Relaxed structures from a DFT study of the rock-salt ZrN(001) / bcc Mo(110) junction

They can include metastable forms and reference structures, such as a clean host or a free molecule. Learned potentials proposed many of the starting structures, and made any amorphous part.

The stack (30 Mo, 20 N and 20 Zr atoms), relaxed in r2SCAN under constraints:
70
Lattice="4.5209 0 0 0 9.312 0 0 0 34" pbc="T T F"
N 0 0 6.5
Zr 2.26 0 6.5
Zr 0 2.328 6.5
N 2.26 2.328 6.5
N 0 4.656 6.5
Zr 2.26 4.656 6.5
Zr 0 6.984 6.5
N 2.26 6.984 6.5
Zr 0 0 8.793
N 2.26 0 8.793
N 0 2.328 8.793
Zr 2.26 2.328 8.793
Zr 0 4.656 8.793
N 2.26 4.656 8.793
N 0 6.984 8.793
Zr 2.26 6.984 8.793
Zr 0 2.328 11.049
N 0 0 11.12
Zr 2.261 0.007 11.068
N 2.26 2.328 11.103
Zr 2.26 4.649 11.068
N 4.52 4.656 11.12
Zr 0 6.984 11.069
N 2.26 6.984 11.118
Zr 0 0.018 13.406
N 2.26 0.008 13.396
N 0 2.328 13.401
Zr 2.26 2.328 13.414
N 2.26 4.648 13.396
Zr 4.52 4.638 13.406
N 0 6.984 13.38
Zr 2.26 6.984 13.396
N 2.261 2.328 15.54
N 2.26 6.984 15.648
N 0 4.694 15.66
Zr 2.26 4.687 15.733
Zr 0 6.984 15.681
N 0 9.274 15.661
Zr 2.261 9.282 15.732
Zr 0 2.328 15.946
Mo 2.26 6.985 17.879
Mo 4.515 5.256 17.991
Mo 0.006 8.716 17.988
Mo 2.263 0.879 18.371
Mo 2.258 3.78 18.372
Mo 0 2.329 18.616
Mo 0 6.986 20.237
Mo 2.259 5.451 20.335
Mo 2.261 8.52 20.334
Mo 0 0.724 20.528
Mo 0 3.936 20.528
Mo 2.26 2.33 20.582
Mo 0 5.461 22.633
Mo 2.26 6.986 22.616
Mo 0 8.51 22.633
Mo 2.26 0.757 22.686
Mo 0 2.33 22.712
Mo 2.261 3.902 22.686
Mo 0 0.778 24.889
Mo 2.261 2.33 24.889
Mo 0 3.882 24.889
Mo 2.261 5.434 24.889
Mo 0 6.986 24.889
Mo 2.261 8.538 24.889
Mo 2.261 0.778 27.114
Mo 0 2.33 27.114
Mo 2.261 3.882 27.114
Mo 0 5.434 27.114
Mo 2.261 6.986 27.114
Mo 0 8.538 27.114

The stack (29 Mo, 20 N and 20 Zr atoms), relaxed in r2SCAN under constraints:
69
Lattice="4.5209 0 0 0 9.312 0 0 0 34" pbc="T T F"
N 0 0 6.5
Zr 2.26 0 6.5
Zr 0 2.328 6.5
N 2.26 2.328 6.5
N 0 4.656 6.5
Zr 2.26 4.656 6.5
Zr 0 6.984 6.5
N 2.26 6.984 6.5
Zr 0 0 8.793
N 2.26 0 8.793
N 0 2.328 8.793
Zr 2.26 2.328 8.793
Zr 0 4.656 8.793
N 2.26 4.656 8.793
N 0 6.984 8.793
Zr 2.26 6.984 8.793
N 0 0 11.085
Zr 2.26 0 11.054
N 2.26 2.332 11.116
Zr 0 2.358 11.071
N 0 4.656 11.148
Zr 2.26 4.656 11.057
Zr 0 6.954 11.071
N 2.26 6.981 11.116
Zr 0 0 13.339
N 2.26 0 13.32
N 0 2.34 13.366
Zr 2.26 2.379 13.398
Zr 2.261 6.933 13.398
N 0 6.972 13.366
Zr 0 4.656 13.472
N 2.26 4.656 13.475
N 0 0 15.55
Zr 2.261 0 15.579
Zr 0 2.271 15.636
N 2.261 2.29 15.618
Zr 0 7.041 15.636
N 2.26 7.022 15.618
N 0 4.656 15.917
Zr 2.261 4.656 16.138
Mo 0 0 17.727
Mo 2.263 1.761 17.807
Mo 2.258 7.551 17.807
Mo 0 3.386 18.041
Mo 0 5.927 18.041
Mo 2.26 0 19.975
Mo 0.001 1.541 20.046
Mo 4.52 7.771 20.046
Mo 2.258 3.091 20.074
Mo 2.263 6.222 20.075
Mo 0 4.656 20.204
Mo 0 0 22.249
Mo 2.262 1.546 22.259
Mo 0 3.087 22.321
Mo 2.26 4.656 22.31
Mo 0 6.225 22.321
Mo 2.259 7.766 22.259
Mo 2.261 0 24.51
Mo 0 1.552 24.51
Mo 2.261 3.104 24.51
Mo 0 4.656 24.51
Mo 2.261 6.208 24.51
Mo 0 7.76 24.51
Mo 0 0 26.734
Mo 2.261 1.552 26.734
Mo 0 3.104 26.734
Mo 2.261 4.656 26.734
Mo 0 6.208 26.734
Mo 2.261 7.76 26.734

The stack (28 Mo, 20 N and 20 Zr atoms), relaxed in r2SCAN under constraints:
68
Lattice="4.5209 0 0 0 9.312 0 0 0 34" pbc="T T F"
N 0 0 6.5
Zr 2.26 0 6.5
Zr 0 2.328 6.5
N 2.26 2.328 6.5
N 0 4.656 6.5
Zr 2.26 4.656 6.5
Zr 0 6.984 6.5
N 2.26 6.984 6.5
Zr 0 0 8.793
N 2.26 0 8.793
N 0 2.328 8.793
Zr 2.26 2.328 8.793
Zr 0 4.656 8.793
N 2.26 4.656 8.793
N 0 6.984 8.793
Zr 2.26 6.984 8.793
N 0 0.002 11.132
Zr 2.26 0.026 11.089
Zr 0 2.302 11.089
N 2.26 2.326 11.132
Zr 2.26 4.629 11.052
N 0 4.658 11.087
Zr 0 7.011 11.052
N 2.26 6.982 11.087
Zr 0 4.624 13.345
N 2.261 4.648 13.316
N 0 6.992 13.316
Zr 2.26 7.016 13.345
Zr 0 0.015 13.461
N 2.261 0.011 13.454
Zr 2.26 2.313 13.461
N 4.52 2.318 13.454
N 4.52 4.674 15.532
N 2.261 6.966 15.532
Zr 2.26 4.7 15.566
Zr 0 6.94 15.566
N 2.26 2.332 15.797
Zr 4.52 2.355 15.806
N 0 9.308 15.797
Zr 2.261 9.285 15.806
Mo 4.52 4.866 17.685
Mo 2.261 6.774 17.685
Mo 2.26 3.218 17.787
Mo 0 8.422 17.787
Mo 4.517 0.38 19.931
Mo 2.264 1.948 19.931
Mo 0 3.433 19.87
Mo 2.26 5.067 19.863
Mo 0 6.574 19.863
Mo 2.26 8.207 19.87
Mo 2.26 0.386 22.122
Mo 0 1.942 22.122
Mo 2.259 3.501 22.104
Mo 0 5.041 22.073
Mo 2.26 6.599 22.073
Mo 0.001 8.14 22.104
Mo 0 0.388 24.321
Mo 2.26 1.94 24.321
Mo 0 3.492 24.321
Mo 2.26 5.044 24.321
Mo 0 6.596 24.321
Mo 2.26 8.148 24.321
Mo 2.26 0.388 26.546
Mo 0 1.94 26.546
Mo 2.26 3.492 26.546
Mo 0 5.044 26.546
Mo 2.26 6.596 26.546
Mo 0 8.148 26.546

One of the parted halves (20 N and 20 Zr atoms), relaxed in r2SCAN with the first 16 atoms held:
40
Lattice="4.5209 0 0 0 9.312 0 0 0 34" pbc="T T F"
N 0 0 6.5
Zr 2.26 0 6.5
Zr 0 2.328 6.5
N 2.26 2.328 6.5
N 0 4.656 6.5
Zr 2.26 4.656 6.5
Zr 0 6.984 6.5
N 2.26 6.984 6.5
Zr 0 0 8.793
N 2.26 0 8.793
N 0 2.328 8.793
Zr 2.26 2.328 8.793
Zr 0 4.656 8.793
N 2.26 4.656 8.793
N 0 6.984 8.793
Zr 2.26 6.984 8.793
N 0 0 11.073
Zr 2.26 0 11.106
Zr 0 2.328 11.106
N 2.26 2.328 11.073
N 0 4.656 11.073
Zr 2.26 4.656 11.106
Zr 0 6.984 11.106
N 2.26 6.984 11.073
Zr 0 0 13.37
N 2.26 0 13.384
N 0 2.328 13.383
Zr 2.26 2.328 13.37
Zr 0 4.656 13.37
N 2.26 4.656 13.383
N 0 6.984 13.384
Zr 2.26 6.985 13.37
Zr 2.26 0 15.55
Zr 0 2.328 15.55
Zr 2.26 4.656 15.55
Zr 0 6.984 15.55
N 0 0 15.725
N 2.26 2.328 15.726
N 0 4.656 15.726
N 2.261 6.984 15.726

One of the parted halves (30 Mo atoms), relaxed in r2SCAN with the first 12 atoms held:
30
Lattice="4.5209 0 0 0 9.312 0 0 0 34" pbc="T T F"
Mo 0 0.778 24.889
Mo 2.261 2.33 24.889
Mo 0 3.882 24.889
Mo 2.261 5.434 24.889
Mo 0 6.986 24.889
Mo 2.261 8.538 24.889
Mo 2.261 0.778 27.114
Mo 0 2.33 27.114
Mo 2.261 3.882 27.114
Mo 0 5.434 27.114
Mo 2.261 6.986 27.114
Mo 0 8.538 27.114
Mo 2.261 0.779 18.315
Mo 0 2.331 18.316
Mo 2.26 3.883 18.315
Mo 0 5.435 18.315
Mo 2.26 6.987 18.315
Mo 0 8.539 18.316
Mo 0 0.778 20.425
Mo 2.261 2.331 20.425
Mo 0 3.883 20.425
Mo 2.26 5.435 20.425
Mo 0 6.987 20.425
Mo 2.26 8.539 20.425
Mo 2.261 0.778 22.665
Mo 0 2.33 22.664
Mo 2.26 3.882 22.665
Mo 0 5.434 22.665
Mo 2.26 6.986 22.664
Mo 0 8.539 22.665
